Relaxed structures from a DFT study of Al substituting for Ni at the coincidence interface of NiAl(110) with two sheets of graphene

They can include metastable forms and reference structures, such as a clean host or a free molecule. Learned potentials proposed many of the starting structures, and made any amorphous part.

A slab (Al55C80Ni53), relaxed in r2SCAN+rVV10 with the first 58 atoms held:
188
Lattice="8.5725 0 0 0 12.1234 0 0 0 30.2" pbc="T T F"
C 2.044 1.199 9.864
C 3.47 1.199 9.864
C 6.331 1.199 9.865
C 7.757 1.199 9.866
C 1.327 2.412 9.865
C 4.187 2.412 9.863
C 5.614 2.412 9.862
C 8.474 2.412 9.865
C 2.045 3.624 9.863
C 3.47 3.624 9.86
C 6.331 3.624 9.861
C 7.756 3.624 9.864
C 1.327 4.836 9.861
C 4.188 4.836 9.86
C 5.614 4.836 9.861
C 8.475 4.836 9.862
C 2.044 6.049 9.86
C 3.47 6.049 9.861
C 6.331 6.049 9.863
C 7.757 6.049 9.862
C 1.327 7.261 9.861
C 4.188 7.262 9.86
C 5.614 7.262 9.861
C 8.475 7.261 9.862
C 2.045 8.473 9.863
C 3.47 8.473 9.86
C 6.331 8.473 9.861
C 7.756 8.473 9.864
C 1.327 9.686 9.865
C 4.187 9.686 9.863
C 5.614 9.685 9.862
C 8.474 9.686 9.865
C 2.044 10.899 9.864
C 3.47 10.899 9.864
C 6.331 10.898 9.865
C 7.757 10.898 9.866
C 1.327 12.11 9.864
C 4.188 12.11 9.863
C 5.613 12.11 9.865
C 8.475 12.11 9.866
Al 0.838 2.009 13.417
Al 3.696 2.007 13.418
Al 6.553 2.006 13.42
Al 0.839 6.049 13.422
Al 3.695 6.049 13.416
Al 6.554 6.049 13.416
Al 0.838 10.088 13.417
Al 3.696 10.09 13.418
Al 6.553 10.091 13.42
Ni 2.267 4.027 13.597
Ni 5.124 4.03 13.598
Ni 7.98 4.028 13.596
Ni 2.267 8.07 13.597
Ni 5.124 8.068 13.598
Ni 7.98 8.07 13.596
Ni 2.263 12.11 13.598
Ni 5.123 12.11 13.597
Ni 7.985 12.11 13.596
C 0.626 1.115 6.493
C 3.487 1.115 6.493
C 4.912 1.115 6.493
C 7.773 1.115 6.494
C 1.344 2.328 6.493
C 2.769 2.328 6.493
C 5.63 2.328 6.493
C 7.055 2.328 6.493
C 0.626 3.54 6.492
C 3.487 3.54 6.492
C 4.912 3.54 6.492
C 7.773 3.54 6.492
C 1.344 4.752 6.491
C 2.769 4.752 6.491
C 5.63 4.752 6.491
C 7.055 4.752 6.491
C 0.626 5.965 6.491
C 3.487 5.965 6.491
C 4.912 5.965 6.491
C 7.773 5.965 6.491
C 1.344 7.177 6.491
C 2.769 7.177 6.491
C 5.63 7.177 6.491
C 7.055 7.177 6.491
C 0.626 8.389 6.492
C 3.487 8.389 6.492
C 4.912 8.389 6.492
C 7.773 8.389 6.492
C 1.344 9.602 6.493
C 2.769 9.601 6.492
C 5.63 9.602 6.493
C 7.055 9.601 6.493
C 0.626 10.814 6.493
C 3.487 10.814 6.493
C 4.912 10.814 6.493
C 7.773 10.814 6.494
C 1.344 12.026 6.494
C 2.769 12.026 6.494
C 5.63 12.026 6.494
C 7.055 12.026 6.494
Ni 2.266 2.009 15.529
Ni 5.124 2.006 15.533
Ni 7.982 2.009 15.529
Al 0.837 4.028 15.505
Al 3.696 4.028 15.507
Al 6.551 4.028 15.507
Ni 2.267 6.048 15.529
Ni 5.124 6.05 15.533
Ni 7.981 6.048 15.529
Al 0.837 8.07 15.513
Al 3.694 8.071 15.514
Al 6.553 8.071 15.514
Ni 2.265 10.089 15.542
Ni 5.124 10.09 15.539
Ni 7.983 10.09 15.542
Al 0.837 12.109 15.515
Al 3.694 12.109 15.514
Al 6.554 12.109 15.513
Al 0.837 2.006 17.535
Al 3.694 2.005 17.535
Al 6.553 2.005 17.535
Ni 2.266 4.028 17.511
Ni 5.124 4.028 17.525
Ni 7.982 4.029 17.511
Al 0.837 6.051 17.535
Al 3.694 6.051 17.535
Al 6.553 6.051 17.535
Ni 2.264 8.069 17.533
Ni 5.124 8.073 17.531
Ni 7.983 8.069 17.533
Ni 2.264 12.11 17.533
Ni 5.124 12.107 17.53
Ni 7.983 12.11 17.533
Al 0.837 10.09 17.557
Al 3.689 10.09 17.556
Al 6.558 10.09 17.556
Al 0.837 4.028 19.533
Al 3.689 4.028 19.545
Al 6.558 4.028 19.545
Ni 2.267 2.008 19.553
Ni 5.124 2.023 19.552
Ni 7.98 2.008 19.552
Ni 2.268 6.048 19.552
Ni 5.124 6.033 19.552
Ni 7.98 6.048 19.552
Al 0.838 8.074 19.575
Al 3.695 8.068 19.563
Al 6.553 8.068 19.563
Ni 2.251 10.09 19.598
Ni 5.124 10.09 19.569
Ni 7.996 10.09 19.598
Al 0.837 12.106 19.575
Al 3.695 12.111 19.563
Al 6.553 12.111 19.563
Al 0.838 1.989 21.549
Ni 2.247 4.028 21.547
Ni 8 4.028 21.547
Al 0.837 6.067 21.549
Al 3.687 2.015 21.567
Al 6.56 2.015 21.567
Ni 5.124 4.028 21.554
Al 3.687 6.041 21.567
Al 6.56 6.041 21.567
Ni 2.276 8.092 21.597
Ni 5.124 8.062 21.577
Ni 7.971 8.092 21.596
Al 3.717 10.089 21.581
Al 6.53 10.09 21.581
Ni 2.276 12.087 21.596
Ni 5.124 12.117 21.577
Ni 7.971 12.088 21.597
Al 0.837 10.09 21.693
Ni 2.216 2.042 23.475
Ni 8.032 2.041 23.474
Ni 5.123 2.057 23.467
Ni 2.216 6.016 23.474
Ni 5.124 6 23.468
Ni 8.032 6.014 23.475
Ni 2.454 10.091 23.567
Ni 7.793 10.089 23.567
Al 3.654 0.139 23.694
Al 6.593 0.138 23.694
Al 0.837 4.028 23.704
Al 3.679 4.028 23.664
Al 6.569 4.028 23.664
Al 3.654 7.918 23.695
Al 6.594 7.918 23.694
Al 0.837 8.097 23.694
Al 0.837 12.083 23.694
Al 5.124 10.09 24.029

A slab (Al55C80Ni53), relaxed in r2SCAN+rVV10 with the first 58 atoms held:
188
Lattice="8.5725 0 0 0 12.1234 0 0 0 30.2" pbc="T T F"
C 2.044 1.199 9.864
C 3.47 1.199 9.864
C 6.331 1.199 9.865
C 7.757 1.199 9.866
C 1.327 2.412 9.865
C 4.187 2.412 9.863
C 5.614 2.412 9.862
C 8.474 2.412 9.865
C 2.045 3.624 9.863
C 3.47 3.624 9.86
C 6.331 3.624 9.861
C 7.756 3.624 9.864
C 1.327 4.836 9.861
C 4.188 4.836 9.86
C 5.614 4.836 9.861
C 8.475 4.836 9.862
C 2.044 6.049 9.86
C 3.47 6.049 9.861
C 6.331 6.049 9.863
C 7.757 6.049 9.862
C 1.327 7.261 9.861
C 4.188 7.262 9.86
C 5.614 7.262 9.861
C 8.475 7.261 9.862
C 2.045 8.473 9.863
C 3.47 8.473 9.86
C 6.331 8.473 9.861
C 7.756 8.473 9.864
C 1.327 9.686 9.865
C 4.187 9.686 9.863
C 5.614 9.685 9.862
C 8.474 9.686 9.865
C 2.044 10.899 9.864
C 3.47 10.899 9.864
C 6.331 10.898 9.865
C 7.757 10.898 9.866
C 1.327 12.11 9.864
C 4.188 12.11 9.863
C 5.613 12.11 9.865
C 8.475 12.11 9.866
Al 0.838 2.009 13.417
Al 3.696 2.007 13.418
Al 6.553 2.006 13.42
Al 0.839 6.049 13.422
Al 3.695 6.049 13.416
Al 6.554 6.049 13.416
Al 0.838 10.088 13.417
Al 3.696 10.09 13.418
Al 6.553 10.091 13.42
Ni 2.267 4.027 13.597
Ni 5.124 4.03 13.598
Ni 7.98 4.028 13.596
Ni 2.267 8.07 13.597
Ni 5.124 8.068 13.598
Ni 7.98 8.07 13.596
Ni 2.263 12.11 13.598
Ni 5.123 12.11 13.597
Ni 7.985 12.11 13.596
C 0.609 1.187 6.495
C 3.471 1.188 6.495
C 4.896 1.187 6.495
C 7.757 1.188 6.496
C 1.328 2.4 6.495
C 2.752 2.4 6.495
C 5.614 2.4 6.495
C 7.039 2.4 6.495
C 0.609 3.612 6.494
C 3.471 3.612 6.494
C 4.896 3.612 6.494
C 7.757 3.612 6.494
C 1.328 4.825 6.493
C 2.752 4.824 6.493
C 5.614 4.825 6.493
C 7.039 4.824 6.493
C 0.609 6.037 6.493
C 3.471 6.037 6.493
C 4.896 6.037 6.493
C 7.757 6.037 6.493
C 1.328 7.249 6.493
C 2.752 7.249 6.493
C 5.614 7.249 6.493
C 7.039 7.249 6.493
C 0.609 8.461 6.494
C 3.471 8.462 6.494
C 4.896 8.461 6.494
C 7.757 8.462 6.494
C 1.328 9.674 6.495
C 2.752 9.674 6.495
C 5.614 9.674 6.495
C 7.039 9.674 6.495
C 0.609 10.886 6.495
C 3.471 10.886 6.495
C 4.896 10.886 6.495
C 7.757 10.886 6.496
C 1.328 12.099 6.496
C 2.752 12.098 6.495
C 5.614 12.099 6.496
C 7.039 12.098 6.496
Ni 2.266 2.008 15.545
Ni 5.124 2.008 15.539
Ni 7.982 2.007 15.539
Al 0.837 4.027 15.51
Al 3.695 4.027 15.511
Al 6.553 4.027 15.512
Ni 2.267 6.05 15.538
Ni 5.123 6.048 15.532
Ni 7.982 6.048 15.533
Al 0.837 8.069 15.511
Al 3.695 8.069 15.512
Al 6.553 8.069 15.503
Ni 2.266 10.088 15.538
Ni 5.122 10.091 15.533
Ni 7.983 10.09 15.533
Al 0.837 12.111 15.512
Al 3.695 12.111 15.51
Al 6.553 12.111 15.511
Al 6.553 2.007 17.548
Ni 2.266 4.027 17.526
Ni 5.121 4.028 17.527
Ni 7.984 4.028 17.527
Al 0.838 6.046 17.546
Al 3.695 6.046 17.547
Al 6.552 6.045 17.54
Ni 2.266 8.069 17.53
Ni 5.138 8.069 17.513
Ni 7.967 8.069 17.513
Al 0.838 10.092 17.547
Al 3.695 10.092 17.547
Al 6.552 10.093 17.54
Ni 2.266 12.111 17.526
Ni 5.121 12.111 17.526
Ni 7.984 12.11 17.527
Al 0.836 2.008 17.55
Al 3.696 2.007 17.55
Al 0.808 8.069 19.52
Al 3.724 8.069 19.52
Ni 2.266 2.007 19.581
Ni 5.124 2.007 19.577
Ni 7.981 2.008 19.577
Al 0.835 4.022 19.557
Al 3.698 4.022 19.557
Al 6.552 4.024 19.554
Ni 5.137 6.045 19.567
Ni 7.969 6.045 19.567
Ni 2.266 6.054 19.59
Al 6.552 8.069 19.582
Ni 2.266 10.085 19.59
Ni 5.136 10.094 19.567
Ni 7.968 10.093 19.567
Al 0.835 12.117 19.557
Al 3.698 12.117 19.557
Al 6.553 12.114 19.554
Ni 5.155 0.009 21.582
Ni 7.95 0.01 21.582
Al 0.835 2.007 21.598
Al 3.697 2.007 21.598
Al 6.552 2.007 21.598
Ni 2.266 4.02 21.572
Ni 5.155 4.005 21.582
Ni 7.95 4.006 21.582
Al 0.777 5.955 21.586
Al 3.755 5.955 21.586
Al 6.552 6.065 21.601
Ni 5.058 8.069 21.596
Ni 8.047 8.07 21.596
Al 6.553 10.073 21.601
Al 0.778 10.183 21.586
Al 3.755 10.183 21.586
Ni 2.266 12.118 21.572
Al 2.266 8.069 21.768
Ni 2.266 2.007 23.511
Ni 5.128 2.007 23.516
Ni 7.977 2.008 23.516
Ni 5.128 6.043 23.525
Ni 7.975 6.043 23.525
Ni 2.266 6.119 23.475
Ni 2.266 10.02 23.475
Ni 5.13 10.095 23.525
Ni 7.976 10.095 23.525
Al 0.842 4.029 23.697
Al 3.69 4.029 23.697
Al 6.552 4.027 23.718
Al 6.552 8.069 23.691
Al 0.842 12.11 23.697
Al 3.69 12.109 23.697
Al 6.553 12.111 23.718
Al 0.748 8.069 23.941
Al 3.784 8.069 23.941

A slab (Al54C80Ni54), relaxed in r2SCAN+rVV10 with the first 58 atoms held:
188
Lattice="8.5725 0 0 0 12.1234 0 0 0 30.2" pbc="T T F"
C 2.044 1.199 9.864
C 3.47 1.199 9.864
C 6.331 1.199 9.865
C 7.757 1.199 9.866
C 1.327 2.412 9.865
C 4.187 2.412 9.863
C 5.614 2.412 9.862
C 8.474 2.412 9.865
C 2.045 3.624 9.863
C 3.47 3.624 9.86
C 6.331 3.624 9.861
C 7.756 3.624 9.864
C 1.327 4.836 9.861
C 4.188 4.836 9.86
C 5.614 4.836 9.861
C 8.475 4.836 9.862
C 2.044 6.049 9.86
C 3.47 6.049 9.861
C 6.331 6.049 9.863
C 7.757 6.049 9.862
C 1.327 7.261 9.861
C 4.188 7.262 9.86
C 5.614 7.262 9.861
C 8.475 7.261 9.862
C 2.045 8.473 9.863
C 3.47 8.473 9.86
C 6.331 8.473 9.861
C 7.756 8.473 9.864
C 1.327 9.686 9.865
C 4.187 9.686 9.863
C 5.614 9.685 9.862
C 8.474 9.686 9.865
C 2.044 10.899 9.864
C 3.47 10.899 9.864
C 6.331 10.898 9.865
C 7.757 10.898 9.866
C 1.327 12.11 9.864
C 4.188 12.11 9.863
C 5.613 12.11 9.865
C 8.475 12.11 9.866
Al 0.838 2.009 13.417
Al 3.696 2.007 13.418
Al 6.553 2.006 13.42
Al 0.839 6.049 13.422
Al 3.695 6.049 13.416
Al 6.554 6.049 13.416
Al 0.838 10.088 13.417
Al 3.696 10.09 13.418
Al 6.553 10.091 13.42
Ni 2.267 4.027 13.597
Ni 5.124 4.03 13.598
Ni 7.98 4.028 13.596
Ni 2.267 8.07 13.597
Ni 5.124 8.068 13.598
Ni 7.98 8.07 13.596
Ni 2.263 12.11 13.598
Ni 5.123 12.11 13.597
Ni 7.985 12.11 13.596
C 0.536 1.115 6.492
C 3.397 1.115 6.492
C 4.822 1.115 6.492
C 7.683 1.115 6.493
C 1.254 2.328 6.493
C 2.679 2.328 6.493
C 5.54 2.328 6.493
C 6.965 2.328 6.493
C 0.536 3.54 6.493
C 3.397 3.54 6.492
C 4.822 3.54 6.492
C 7.683 3.54 6.493
C 1.254 4.753 6.492
C 2.679 4.752 6.492
C 5.54 4.753 6.492
C 6.965 4.752 6.492
C 0.536 5.965 6.492
C 3.397 5.965 6.492
C 4.822 5.965 6.492
C 7.683 5.965 6.492
C 1.254 7.177 6.491
C 2.679 7.177 6.491
C 5.54 7.177 6.491
C 6.965 7.177 6.491
C 0.536 8.389 6.491
C 3.397 8.389 6.491
C 4.822 8.389 6.491
C 7.683 8.389 6.491
C 1.254 9.602 6.491
C 2.679 9.602 6.491
C 5.54 9.602 6.491
C 6.965 9.602 6.491
C 0.536 10.814 6.491
C 3.397 10.814 6.491
C 4.822 10.814 6.491
C 7.683 10.814 6.492
C 1.254 12.027 6.492
C 2.679 12.026 6.492
C 5.54 12.027 6.492
C 6.965 12.026 6.492
Ni 2.266 2.008 15.534
Ni 5.124 2.007 15.534
Ni 7.982 2.008 15.534
Al 0.837 4.028 15.511
Al 3.695 4.028 15.512
Al 6.553 4.028 15.512
Ni 2.267 6.049 15.534
Ni 5.124 6.049 15.533
Ni 7.98 6.049 15.534
Al 0.837 8.069 15.511
Al 3.695 8.069 15.512
Al 6.553 8.069 15.512
Ni 2.266 10.09 15.533
Ni 5.124 10.09 15.534
Ni 7.982 10.09 15.533
Al 0.837 12.111 15.512
Al 3.695 12.11 15.511
Al 6.553 12.11 15.511
Al 0.837 2.008 17.545
Al 3.695 2.008 17.545
Al 6.553 2.008 17.545
Ni 2.266 4.028 17.525
Ni 5.124 4.028 17.526
Ni 7.981 4.028 17.526
Al 0.837 6.049 17.544
Al 3.695 6.049 17.545
Al 6.552 6.049 17.545
Ni 2.266 8.069 17.525
Ni 5.124 8.07 17.526
Ni 7.981 8.069 17.526
Al 0.837 10.09 17.545
Al 3.695 10.09 17.545
Al 6.553 10.09 17.544
Ni 2.266 12.111 17.526
Ni 5.124 12.11 17.525
Ni 7.981 12.111 17.526
Ni 2.266 2.008 19.573
Ni 5.124 2.008 19.573
Ni 7.981 2.008 19.573
Al 0.837 4.028 19.555
Al 3.695 4.028 19.555
Al 6.553 4.028 19.555
Ni 2.266 6.049 19.573
Ni 5.124 6.049 19.573
Ni 7.981 6.049 19.573
Al 0.837 8.069 19.555
Al 3.695 8.069 19.555
Al 6.553 8.069 19.555
Ni 2.266 10.09 19.573
Ni 5.124 10.09 19.572
Ni 7.981 10.09 19.573
Al 0.837 12.111 19.555
Al 3.695 12.111 19.555
Al 6.552 12.111 19.555
Al 0.837 2.008 21.586
Al 3.695 2.008 21.586
Al 6.553 2.008 21.586
Ni 2.266 4.028 21.568
Ni 5.124 4.028 21.569
Ni 7.981 4.028 21.568
Al 0.837 6.049 21.586
Al 3.695 6.049 21.586
Al 6.553 6.049 21.586
Ni 2.266 8.069 21.568
Ni 5.124 8.069 21.568
Ni 7.981 8.069 21.568
Al 0.837 10.09 21.586
Al 3.695 10.09 21.586
Al 6.552 10.09 21.586
Ni 2.266 12.111 21.568
Ni 5.124 12.111 21.568
Ni 7.981 12.111 21.568
Ni 2.266 2.008 23.497
Ni 5.124 2.008 23.497
Ni 7.981 2.008 23.497
Ni 2.266 6.049 23.497
Ni 5.124 6.049 23.497
Ni 7.981 6.049 23.497
Ni 2.267 10.09 23.497
Ni 5.124 10.09 23.497
Ni 7.981 10.09 23.497
Al 0.837 4.028 23.69
Al 3.695 4.028 23.69
Al 6.553 4.028 23.69
Al 0.837 8.07 23.69
Al 3.695 8.069 23.69
Al 6.552 8.069 23.69
Al 0.837 12.111 23.69
Al 3.695 12.111 23.69
Al 6.552 12.111 23.69
